Relaxed structures from a DFT study of Sc in place of Zr at the 180° domain wall on (010) in polar orthorhombic (Pca21) ZrO2

They can include metastable forms and reference structures, such as a clean host or a free molecule. Learned potentials proposed many of the starting structures, and made any amorphous part.

The defect with the wall at one place (O176ScZr87, charge -1), relaxed in r2SCAN+rVV10:
264
Lattice="5.0826 5.2714 0 -5.0826 5.2714 0 0.0003 -0.0006 55.8337" pbc="T T T"
O -1.291 1.569 0.064
O -3.832 6.342 0.064
O 1.251 6.341 0.064
O -1.291 6.841 0.064
Zr 0.021 2.652 1.26
Zr -2.521 5.258 1.26
Zr 2.562 5.258 1.26
Zr 0.021 7.923 1.26
O 1.29 1.639 2.53
O -1.263 3.669 2.532
O -3.804 4.24 2.532
O 1.279 4.24 2.532
O -1.251 6.27 2.53
O 3.831 6.27 2.53
O 1.29 6.91 2.53
O -1.263 8.941 2.532
Zr -2.539 2.654 3.817
Zr 2.543 2.654 3.817
Zr 0.001 5.254 3.817
Zr 0.001 10.526 3.817
O -1.225 1.567 5.001
O -3.767 6.341 5
O 1.316 6.34 5
O -1.226 6.838 5.001
O 1.38 3.745 5.144
O -1.161 4.163 5.144
O 3.921 4.162 5.144
O 1.38 9.016 5.144
Zr 0.097 2.526 6.3
Zr -2.444 5.381 6.3
Zr 2.638 5.381 6.3
Zr 0.097 7.797 6.3
O -0.709 0.749 7.323
O -0.709 6.02 7.323
O -3.251 7.158 7.323
O 1.832 7.158 7.323
O -0.77 3.405 7.904
O -3.312 4.502 7.904
O 1.771 4.502 7.904
O -0.77 8.676 7.904
Zr -2.506 2.779 8.983
Zr 2.576 2.779 8.983
Zr 0.035 5.127 8.983
Zr 0.035 10.399 8.983
O -1.208 1.441 9.98
O -3.749 6.465 9.979
O 1.333 6.465 9.98
O -1.208 6.712 9.98
O 1.319 3.84 10.329
O -1.222 4.066 10.329
O 3.86 4.066 10.329
O 1.319 9.112 10.329
Zr 0.051 2.479 11.361
Zr -2.49 5.427 11.361
Zr 2.592 5.427 11.361
Zr 0.051 7.751 11.361
O -0.663 0.701 12.343
O -0.663 5.973 12.344
O -3.205 7.205 12.344
O 1.878 7.205 12.344
O -0.681 3.346 13.033
O -3.222 4.56 13.033
O 1.86 4.56 13.033
O -0.681 8.618 13.033
Zr -2.502 2.792 14.064
Zr 2.58 2.792 14.064
Zr 0.039 5.113 14.064
Zr 0.039 10.385 14.064
O -1.213 1.422 15.033
O -3.754 6.483 15.032
O 1.329 6.483 15.032
O -1.213 6.694 15.033
O 1.311 3.852 15.407
O -1.231 4.054 15.408
O 3.852 4.054 15.407
O 1.311 9.123 15.408
Zr 0.042 2.475 16.43
Zr -2.499 5.43 16.431
Zr 2.583 5.43 16.43
Zr 0.042 7.747 16.43
O -0.669 0.701 17.407
O -0.67 5.973 17.407
O -3.211 7.204 17.407
O 1.872 7.204 17.407
O -0.681 3.346 18.096
O -3.221 4.56 18.097
O 1.86 4.559 18.096
O -0.681 8.617 18.096
Zr -2.499 2.786 19.133
Zr 2.584 2.787 19.132
Zr 0.042 5.117 19.132
Zr 0.043 10.39 19.134
O -1.206 1.436 20.112
O -3.748 6.47 20.114
O 1.335 6.468 20.112
O -1.207 6.705 20.112
O 1.308 3.831 20.46
O -1.233 4.072 20.461
O 3.848 4.073 20.457
O 1.308 9.104 20.461
Zr 0.031 2.494 21.515
Zr -2.506 5.413 21.514
Zr 2.57 5.409 21.515
Zr 0.033 7.76 21.512
O 1.779 1.873 22.54
O -0.754 6.023 22.535
O 4.323 6.029 22.531
O 1.786 7.15 22.534
O -0.746 3.39 23.125
O -3.282 4.511 23.119
O 1.792 4.515 23.12
O -0.748 8.667 23.107
Zr -2.465 2.736 24.199
Zr 2.617 2.74 24.198
Zr 0.069 5.164 24.214
Zr 0.079 10.439 24.186
O -1.128 1.534 25.287
O -3.674 6.357 25.299
O 1.416 6.361 25.301
O -1.12 6.815 25.271
O 1.255 3.686 25.439
O 3.805 4.213 25.421
O 1.255 8.965 25.437
O -1.29 4.203 25.458
Zr -0.033 2.614 26.689
Zr -2.619 5.242 26.714
Zr 2.534 5.264 26.7
Zr -0.036 7.902 26.684
O -1.417 8.87 27.829
O 1.276 1.58 27.916
O -1.342 3.641 27.914
O -3.905 4.219 27.908
O 1.179 4.253 27.892
O -1.283 6.293 27.926
O 3.794 6.318 27.932
O 1.246 6.843 27.939
Sc 0.021 0.062 29.222
Zr 0.005 5.301 29.203
Zr -2.54 7.865 29.213
Zr 2.543 7.86 29.207
O 1.266 3.745 30.379
O -1.267 4.178 30.396
O 3.813 4.16 30.358
O 1.302 8.994 30.419
O 1.168 6.397 30.544
O -1.359 6.768 30.54
O -1.393 1.518 30.584
O -3.903 6.44 30.577
Zr -2.624 5.164 31.64
Zr 2.507 5.152 31.629
Zr -0.064 8.039 31.635
Zr -0.059 2.749 31.651
O -1.804 3.386 32.724
O -4.366 4.543 32.71
O 0.741 4.537 32.702
O -1.815 8.649 32.7
O 0.735 1.904 33.337
O -1.806 6.019 33.319
O 3.281 6.013 33.323
O 0.736 7.175 33.317
Zr -0.03 0.155 34.342
Zr -0.029 5.42 34.319
Zr -2.568 7.765 34.334
Zr 2.512 7.762 34.33
O 1.239 3.844 35.376
O -1.3 4.073 35.379
O 3.779 4.069 35.374
O 1.239 9.116 35.375
O -1.327 1.434 35.735
O -3.866 6.482 35.739
O 1.212 6.476 35.729
O -1.327 6.707 35.731
Zr -0.035 2.796 36.708
Zr -2.575 5.12 36.708
Zr 2.503 5.121 36.707
Zr -0.035 8.063 36.706
O -1.859 3.347 37.741
O 3.223 3.347 37.739
O -4.401 4.566 37.739
O 0.683 4.566 37.742
O 0.669 1.94 38.438
O -1.87 5.975 38.436
O 3.211 5.973 38.436
O 0.671 7.21 38.434
Zr -0.036 0.163 39.41
Zr -0.036 5.435 39.412
Zr -2.578 7.75 39.41
Zr 2.506 7.749 39.411
O 1.236 3.858 40.429
O -1.305 4.055 40.429
O 3.778 4.055 40.429
O 1.236 9.129 40.429
O -1.322 1.422 40.809
O -3.863 6.49 40.809
O 1.22 6.49 40.809
O -1.322 6.694 40.809
Zr -0.033 2.797 41.775
Zr -2.575 5.115 41.775
Zr 2.508 5.114 41.775
Zr -0.034 8.069 41.775
O -1.867 3.342 42.797
O 3.215 3.342 42.797
O 0.674 4.57 42.797
O 0.674 9.842 42.797
O 0.664 1.942 43.502
O -1.878 5.97 43.502
O 3.205 5.97 43.502
O 0.663 7.213 43.502
Zr -0.037 0.164 44.48
Zr -0.037 5.436 44.48
Zr -2.578 7.748 44.48
Zr 2.505 7.748 44.48
O 1.234 3.857 45.489
O -1.307 4.054 45.489
O 3.776 4.054 45.489
O 1.234 9.129 45.489
O -1.318 1.422 45.869
O -3.86 6.489 45.869
O 1.223 6.489 45.869
O -1.318 6.694 45.869
Zr -0.032 2.796 46.844
Zr -2.573 5.115 46.844
Zr 2.51 5.115 46.844
Zr -0.032 8.068 46.844
O -1.857 3.346 47.864
O 3.226 3.346 47.864
O -4.398 4.565 47.864
O 0.685 4.565 47.864
O 0.673 1.936 48.556
O -1.869 5.975 48.556
O 3.214 5.975 48.556
O 0.673 7.208 48.556
Zr -0.04 0.158 49.547
Zr -0.04 5.43 49.547
Zr -2.581 7.753 49.547
Zr 2.502 7.753 49.547
O 1.23 3.843 50.569
O -1.311 4.068 50.569
O 3.772 4.068 50.569
O 1.23 9.114 50.569
O -1.318 1.442 50.919
O -3.859 6.469 50.919
O 1.223 6.469 50.919
O -1.318 6.713 50.919
Zr -0.023 2.781 51.925
Zr -2.564 5.129 51.925
Zr 2.518 5.129 51.925
Zr -0.023 8.053 51.925
O -1.765 3.402 52.991
O -4.306 4.508 52.991
O 0.777 4.508 52.991
O -1.765 8.674 52.991
O 0.727 1.889 53.576
O -1.814 6.022 53.576
O 3.268 6.022 53.576
O 0.727 7.16 53.576
Zr -0.079 0.111 54.609
Zr -0.079 5.382 54.609
Zr -2.62 7.799 54.609
Zr 2.463 7.799 54.609
O 1.17 3.745 55.751
O -1.371 4.165 55.751
O 3.711 4.165 55.751
O 1.17 9.016 55.751

The defect with the wall at one place (O176ScZr87, charge -1), relaxed in r2SCAN+rVV10:
264
Lattice="5.0826 5.2714 0 -5.0826 5.2714 0 0.0003 -0.0006 55.8337" pbc="T T T"
O -1.346 1.569 0.078
O -3.887 6.344 0.077
O 1.196 6.344 0.077
O -1.346 6.84 0.078
Zr -0.035 2.656 1.264
Zr -2.578 5.255 1.264
Zr 2.504 5.255 1.264
Zr -0.035 7.928 1.264
O 1.216 1.639 2.547
O -1.319 3.667 2.546
O -3.86 4.241 2.546
O 1.223 4.241 2.546
O -1.326 6.269 2.548
O 3.757 6.269 2.548
O 1.216 6.91 2.547
O -1.319 8.938 2.546
Zr 2.479 2.651 3.822
Zr -0.064 5.254 3.822
Zr 5.018 5.254 3.822
Zr 2.479 7.922 3.822
O -1.296 1.565 5.016
O -3.837 6.338 5.015
O 1.245 6.338 5.014
O -1.296 6.836 5.016
O 1.321 3.741 5.16
O -1.22 4.161 5.159
O 3.862 4.161 5.159
O 1.321 9.013 5.16
Zr 0.03 2.524 6.306
Zr -2.513 5.377 6.306
Zr 2.57 5.377 6.306
Zr 0.03 7.796 6.306
O 1.762 1.882 7.337
O -0.779 6.017 7.336
O 4.304 6.017 7.336
O 1.762 7.154 7.337
O -0.836 3.398 7.919
O -3.377 4.502 7.919
O 1.705 4.502 7.919
O -0.836 8.669 7.919
Zr -2.577 2.776 8.99
Zr 2.506 2.776 8.99
Zr -0.036 5.123 8.99
Zr -0.036 10.394 8.99
O -1.284 1.436 9.993
O -3.825 6.463 9.993
O 1.258 6.463 9.993
O -1.284 6.707 9.993
O 1.249 3.836 10.343
O -1.293 4.062 10.343
O 3.79 4.062 10.343
O 1.249 9.108 10.344
Zr -0.024 2.475 11.368
Zr -2.565 5.422 11.368
Zr 2.517 5.422 11.368
Zr -0.024 7.747 11.367
O 1.802 1.929 12.356
O -0.739 5.968 12.356
O 4.344 5.969 12.356
O 1.803 7.2 12.356
O -0.755 3.339 13.048
O -3.297 4.558 13.048
O 1.786 4.558 13.048
O -0.755 8.61 13.048
Zr -2.582 2.789 14.07
Zr 2.501 2.789 14.07
Zr -0.041 5.107 14.07
Zr -0.041 10.378 14.07
O -1.297 1.414 15.043
O -3.838 6.482 15.043
O 1.245 6.482 15.043
O -1.297 6.686 15.043
O 1.232 3.849 15.423
O -1.31 4.046 15.423
O 3.773 4.046 15.423
O 1.232 9.121 15.423
Zr -0.04 2.468 16.434
Zr -2.582 5.427 16.434
Zr 2.501 5.427 16.435
Zr -0.04 7.74 16.434
O 1.799 1.933 17.409
O -0.742 5.962 17.41
O 4.341 5.961 17.41
O 1.799 7.205 17.41
O -0.758 3.333 18.115
O -3.298 4.562 18.116
O 1.784 4.561 18.115
O -0.757 8.604 18.116
Zr -2.595 2.79 19.14
Zr 2.488 2.789 19.139
Zr -0.053 5.104 19.138
Zr -0.053 10.376 19.14
O -1.308 1.412 20.1
O -3.849 6.483 20.102
O 1.233 6.482 20.1
O -1.308 6.682 20.102
O 1.215 3.85 20.484
O -1.326 4.043 20.484
O 3.756 4.043 20.483
O 1.215 9.122 20.485
Zr -0.055 2.468 21.503
Zr -2.593 5.427 21.503
Zr 2.486 5.425 21.5
Zr -0.054 7.736 21.503
O 1.784 1.933 22.47
O -0.753 5.958 22.473
O 4.328 5.959 22.463
O 1.787 7.205 22.468
O -0.775 3.333 23.178
O -3.315 4.56 23.177
O 1.766 4.56 23.175
O -0.776 8.604 23.173
Zr -2.612 2.788 24.206
Zr 2.467 2.789 24.208
Zr -0.066 5.102 24.217
Zr -0.071 10.375 24.198
O -1.324 1.409 25.15
O -3.871 6.481 25.162
O 1.223 6.481 25.169
O -1.325 6.682 25.162
O 1.198 3.846 25.546
O 3.738 4.046 25.535
O 1.194 9.12 25.544
O -1.346 4.037 25.554
Zr -0.076 2.447 26.574
Zr -2.623 5.42 26.567
Zr 2.492 5.432 26.577
Zr -0.083 7.75 26.568
O 1.762 1.931 27.535
O -0.792 5.967 27.537
O 4.28 5.986 27.541
O 1.735 7.194 27.552
O -3.302 4.554 28.233
O 1.732 4.564 28.237
O -0.816 8.603 28.221
O -0.781 3.335 28.252
Zr -2.616 2.797 29.244
Zr 2.473 2.802 29.243
Zr -0.079 5.119 29.238
Sc -0.047 10.362 29.227
O -1.373 1.465 30.319
O -3.89 6.492 30.278
O 1.188 6.473 30.274
O -1.343 6.703 30.268
O 1.188 3.829 30.593
O -1.343 4.11 30.594
O 3.73 4.077 30.606
O 1.211 9.08 30.606
Zr -0.102 2.497 31.592
Zr -2.667 5.416 31.585
Zr 2.461 5.407 31.586
Zr -0.105 7.79 31.596
O 1.454 1.745 32.816
O -1.09 6.168 32.799
O 3.997 6.166 32.826
O 1.452 7.019 32.812
O -0.883 3.471 33.191
O -3.429 4.446 33.192
O 1.663 4.444 33.188
O -0.879 8.739 33.205
Zr -2.49 2.688 34.23
Zr 2.59 2.689 34.238
Zr -5.029 5.229 34.243
Zr 0.054 5.232 34.219
O 1.293 3.699 35.508
O -1.246 4.226 35.505
O 3.833 4.224 35.514
O 1.294 8.969 35.51
O -1.358 1.528 35.572
O -3.897 6.397 35.57
O 1.183 6.394 35.563
O -1.358 6.799 35.569
Zr -0.074 2.734 36.713
Zr -2.611 5.189 36.712
Zr 2.464 5.193 36.713
Zr -0.074 8.003 36.713
O -1.78 3.399 37.8
O -4.32 4.524 37.8
O 0.76 4.524 37.801
O -1.78 8.67 37.802
O 0.782 1.876 38.362
O -1.757 6.048 38.361
O 3.324 6.048 38.362
O 0.785 7.145 38.36
Zr -0.027 0.145 39.397
Zr -0.027 5.417 39.399
Zr -2.569 7.776 39.398
Zr 2.515 7.776 39.398
O 1.233 3.837 40.454
O -1.308 4.085 40.453
O 3.775 4.085 40.454
O 1.233 9.107 40.453
O -1.335 1.446 40.797
O -3.876 6.476 40.796
O 1.207 6.476 40.796
O -1.334 6.717 40.796
Zr -0.045 2.794 41.781
Zr -2.587 5.127 41.781
Zr 2.496 5.127 41.781
Zr -0.045 8.066 41.781
O -1.863 3.353 42.817
O 3.219 3.353 42.817
O -4.404 4.567 42.817
O 0.678 4.567 42.817
O 0.665 1.938 43.504
O -1.876 5.982 43.504
O 3.207 5.982 43.504
O 0.666 7.209 43.504
Zr -0.05 0.165 44.484
Zr -0.05 5.436 44.483
Zr -2.591 7.755 44.483
Zr 2.492 7.755 44.483
O 1.22 3.858 45.505
O -1.321 4.061 45.505
O 3.761 4.061 45.505
O 1.22 9.129 45.505
O -1.338 1.429 45.879
O -3.879 6.49 45.879
O 1.203 6.49 45.879
O -1.338 6.7 45.879
Zr 2.49 5.119 46.85
Zr -0.051 2.799 46.85
Zr -2.592 5.119 46.85
Zr -0.051 8.07 46.85
O -1.875 3.351 47.879
O 3.208 3.351 47.879
O 0.667 4.566 47.879
O 0.667 9.838 47.879
O 0.648 1.938 48.569
O -1.893 5.979 48.568
O 3.189 5.979 48.568
O 0.648 7.21 48.568
Zr -0.069 0.16 49.553
Zr -0.069 5.432 49.553
Zr -2.61 7.757 49.552
Zr 2.473 7.757 49.552
O 1.202 3.845 50.583
O -1.34 4.071 50.583
O 3.743 4.071 50.583
O 1.202 9.116 50.583
O -1.353 1.445 50.933
O -3.894 6.471 50.933
O 1.189 6.471 50.933
O -1.353 6.717 50.933
Zr -0.057 2.784 51.931
Zr -2.599 5.131 51.931
Zr 2.484 5.131 51.931
Zr -0.057 8.056 51.931
O -1.796 3.408 53.008
O 3.287 3.408 53.008
O -4.337 4.507 53.008
O 0.745 4.507 53.008
O 0.683 1.89 53.589
O -1.858 6.025 53.589
O 3.225 6.025 53.589
O 0.683 7.161 53.589
Zr 2.417 2.53 54.614
Zr -0.126 5.383 54.614
Zr 4.957 5.383 54.614
Zr 2.416 7.801 54.614
O 1.129 3.747 55.768
O -1.412 4.165 55.767
O 3.67 4.165 55.767
O 1.129 9.018 55.768

The defect with the wall at one place (O176ScZr87, charge -1), relaxed in r2SCAN+rVV10:
264
Lattice="5.0826 5.2714 0 -5.0826 5.2714 0 0.0003 -0.0006 55.8337" pbc="T T T"
O -1.338 1.568 0.074
O -3.879 6.342 0.073
O 1.204 6.342 0.073
O -1.338 6.84 0.074
Zr -0.027 2.654 1.262
Zr -2.569 5.255 1.262
Zr 2.514 5.255 1.262
Zr -0.026 7.925 1.262
O 1.229 1.638 2.543
O -1.308 3.667 2.543
O -3.85 4.24 2.543
O 1.233 4.24 2.543
O -1.312 6.269 2.543
O 3.77 6.269 2.543
O 1.229 6.909 2.543
O -1.308 8.939 2.543
Zr 2.491 2.651 3.82
Zr -0.051 5.254 3.82
Zr 5.031 5.254 3.82
Zr 2.491 7.923 3.82
O -1.282 1.565 5.011
O -3.823 6.339 5.011
O 1.26 6.339 5.011
O -1.282 6.837 5.011
O 1.334 3.742 5.156
O -1.207 4.162 5.156
O 3.876 4.162 5.156
O 1.335 9.013 5.156
Zr 0.045 2.525 6.304
Zr -2.497 5.379 6.304
Zr 2.585 5.379 6.304
Zr 0.045 7.796 6.304
O 1.779 1.884 7.333
O -0.763 6.018 7.333
O 4.32 6.018 7.333
O 1.779 7.156 7.333
O -0.819 3.4 7.916
O -3.36 4.503 7.916
O 1.723 4.503 7.916
O -0.819 8.671 7.916
Zr -2.559 2.777 8.988
Zr 2.524 2.777 8.988
Zr -0.018 5.125 8.988
Zr -0.018 10.396 8.988
O -1.264 1.437 9.99
O -3.805 6.464 9.99
O 1.277 6.464 9.99
O -1.264 6.709 9.99
O 1.268 3.838 10.34
O -1.274 4.064 10.34
O 3.809 4.064 10.34
O 1.268 9.109 10.34
Zr -0.004 2.477 11.366
Zr -2.545 5.425 11.366
Zr 2.538 5.424 11.366
Zr -0.004 7.748 11.366
O 1.824 1.931 12.353
O -0.717 5.97 12.353
O 4.365 5.97 12.353
O 1.824 7.202 12.353
O -0.733 3.342 13.045
O -3.275 4.559 13.045
O 1.808 4.559 13.045
O -0.733 8.613 13.045
Zr -2.559 2.791 14.069
Zr 2.524 2.791 14.069
Zr -0.018 5.109 14.069
Zr -0.018 10.381 14.069
O -1.272 1.417 15.041
O -3.814 6.484 15.04
O 1.269 6.484 15.041
O -1.272 6.688 15.041
O 1.255 3.852 15.42
O -1.286 4.049 15.42
O 3.797 4.049 15.42
O 1.255 9.123 15.42
Zr -0.015 2.47 16.433
Zr -2.557 5.429 16.433
Zr 2.526 5.43 16.433
Zr -0.015 7.742 16.433
O 1.825 1.936 17.407
O -0.716 5.964 17.408
O 4.367 5.963 17.407
O 1.825 7.208 17.408
O -0.731 3.336 18.113
O -3.272 4.564 18.114
O 1.81 4.564 18.113
O -0.73 8.607 18.114
Zr -2.567 2.792 19.139
Zr 2.517 2.792 19.138
Zr -0.025 5.107 19.137
Zr -0.024 10.379 19.139
O -1.278 1.415 20.098
O -3.819 6.485 20.1
O 1.263 6.484 20.098
O -1.278 6.685 20.1
O 1.244 3.853 20.482
O -1.297 4.046 20.482
O 3.785 4.046 20.482
O 1.244 9.125 20.484
Zr -0.024 2.471 21.502
Zr -2.563 5.431 21.503
Zr 2.516 5.429 21.5
Zr -0.024 7.738 21.502
O 1.817 1.937 22.467
O -0.721 5.96 22.47
O 4.361 5.96 22.461
O 1.82 7.209 22.466
O -0.742 3.336 23.177
O -3.283 4.564 23.176
O 1.799 4.564 23.174
O -0.742 8.607 23.173
Zr -2.58 2.792 24.206
Zr 2.5 2.793 24.208
Zr -0.034 5.105 24.217
Zr -0.039 10.378 24.198
O -1.291 1.41 25.144
O -3.837 6.487 25.157
O 1.256 6.487 25.164
O -1.292 6.683 25.158
O 1.232 3.854 25.546
O 3.771 4.044 25.536
O 1.227 9.128 25.546
O -1.312 4.036 25.554
Zr -0.039 2.447 26.57
Zr -2.586 5.427 26.565
Zr 2.528 5.438 26.574
Zr -0.046 7.751 26.568
O 1.816 1.945 27.52
O -0.735 5.959 27.522
O 4.335 5.977 27.523
O 1.792 7.21 27.536
O -3.251 4.567 28.243
O 1.78 4.575 28.246
O -0.766 8.599 28.233
O -0.733 3.329 28.259
Zr -2.589 2.807 29.246
Zr 2.505 2.811 29.245
Zr -0.05 5.112 29.238
Sc -0.019 10.365 29.231
O -3.859 6.514 30.24
O 1.217 6.499 30.238
O -1.315 6.68 30.232
O -1.338 1.439 30.273
O 1.227 3.866 30.611
O 3.767 4.038 30.63
O -1.305 4.073 30.612
O 1.246 9.118 30.623
Zr -0.054 2.477 31.565
Zr -2.619 5.434 31.563
Zr 2.507 5.426 31.564
Zr -0.058 7.772 31.574
O 1.689 1.872 32.677
O -0.86 6.048 32.668
O 4.236 6.042 32.684
O 1.685 7.14 32.679
O -0.754 3.383 33.264
O -3.299 4.536 33.268
O 1.793 4.534 33.266
O -0.748 8.65 33.282
Zr -2.499 2.757 34.248
Zr 0.043 5.164 34.239
Zr 2.582 2.756 34.256
Zr 0.042 10.432 34.263
O -1.24 1.525 35.441
O -3.78 6.394 35.443
O 1.299 6.394 35.44
O -1.241 6.797 35.443
O 1.289 3.718 35.59
O -1.25 4.203 35.586
O 3.829 4.2 35.598
O 1.29 8.989 35.592
Zr -0.03 2.605 36.727
Zr -2.566 5.311 36.727
Zr 2.506 5.317 36.727
Zr -0.031 7.875 36.728
O 1.245 1.615 38.048
O -1.294 6.303 38.048
O 3.787 6.303 38.047
O 1.247 6.885 38.046
O -1.202 3.632 38.078
O -3.74 4.287 38.082
O 1.341 4.286 38.081
O -1.196 8.901 38.087
Zr -2.53 2.638 39.289
Zr -5.073 5.278 39.288
Zr 0.011 5.279 39.29
Zr -2.531 7.908 39.29
O 1.251 3.702 40.528
O -1.29 4.213 40.527
O 3.793 4.214 40.531
O 1.251 8.973 40.528
O -1.423 1.543 40.675
O -3.964 6.372 40.676
O 1.119 6.373 40.675
O -1.422 6.813 40.676
Zr -0.098 2.744 41.781
Zr -2.64 5.17 41.781
Zr 2.443 5.17 41.782
Zr -0.098 8.016 41.781
O -1.821 3.395 42.85
O 3.261 3.395 42.851
O 0.719 4.519 42.85
O 0.72 9.79 42.851
O 0.742 1.879 43.432
O -1.8 6.034 43.432
O 3.284 6.035 43.432
O 0.742 7.15 43.431
Zr -0.052 0.145 44.466
Zr -0.053 5.416 44.466
Zr -2.594 7.768 44.466
Zr 2.489 7.769 44.466
O 1.208 3.834 45.51
O -1.333 4.079 45.51
O 3.75 4.079 45.51
O 1.208 9.105 45.51
O -1.351 1.441 45.854
O -3.893 6.472 45.854
O 1.19 6.472 45.854
O -1.351 6.712 45.854
Zr -0.063 2.79 46.848
Zr -2.605 5.123 46.848
Zr 2.478 5.123 46.848
Zr -0.063 8.061 46.848
O -1.872 3.354 47.88
O 3.211 3.354 47.88
O 0.669 4.558 47.88
O 0.669 9.829 47.88
O 0.657 1.928 48.555
O -1.884 5.984 48.555
O 3.199 5.984 48.555
O 0.658 7.2 48.555
Zr -0.069 0.156 49.548
Zr -0.069 5.427 49.548
Zr -2.611 7.756 49.548
Zr 2.472 7.756 49.548
O 1.2 3.839 50.581
O -1.341 4.072 50.581
O 3.742 4.072 50.581
O 1.2 9.111 50.581
O -1.353 1.445 50.926
O -3.894 6.466 50.925
O 1.188 6.466 50.926
O -1.353 6.717 50.926
Zr -0.057 2.78 51.929
Zr -2.599 5.13 51.929
Zr 2.484 5.13 51.929
Zr -0.057 8.052 51.929
O -1.793 3.407 53.005
O -4.334 4.504 53.005
O 0.748 4.504 53.005
O -1.793 8.678 53.005
O 0.69 1.886 53.584
O -1.851 6.024 53.584
O 3.231 6.024 53.584
O 0.69 7.158 53.584
Zr 2.422 2.528 54.612
Zr -0.12 5.381 54.612
Zr 4.963 5.381 54.612
Zr 2.422 7.8 54.612
O 1.134 3.745 55.764
O -1.408 4.164 55.763
O 3.675 4.164 55.763
O 1.134 9.016 55.764
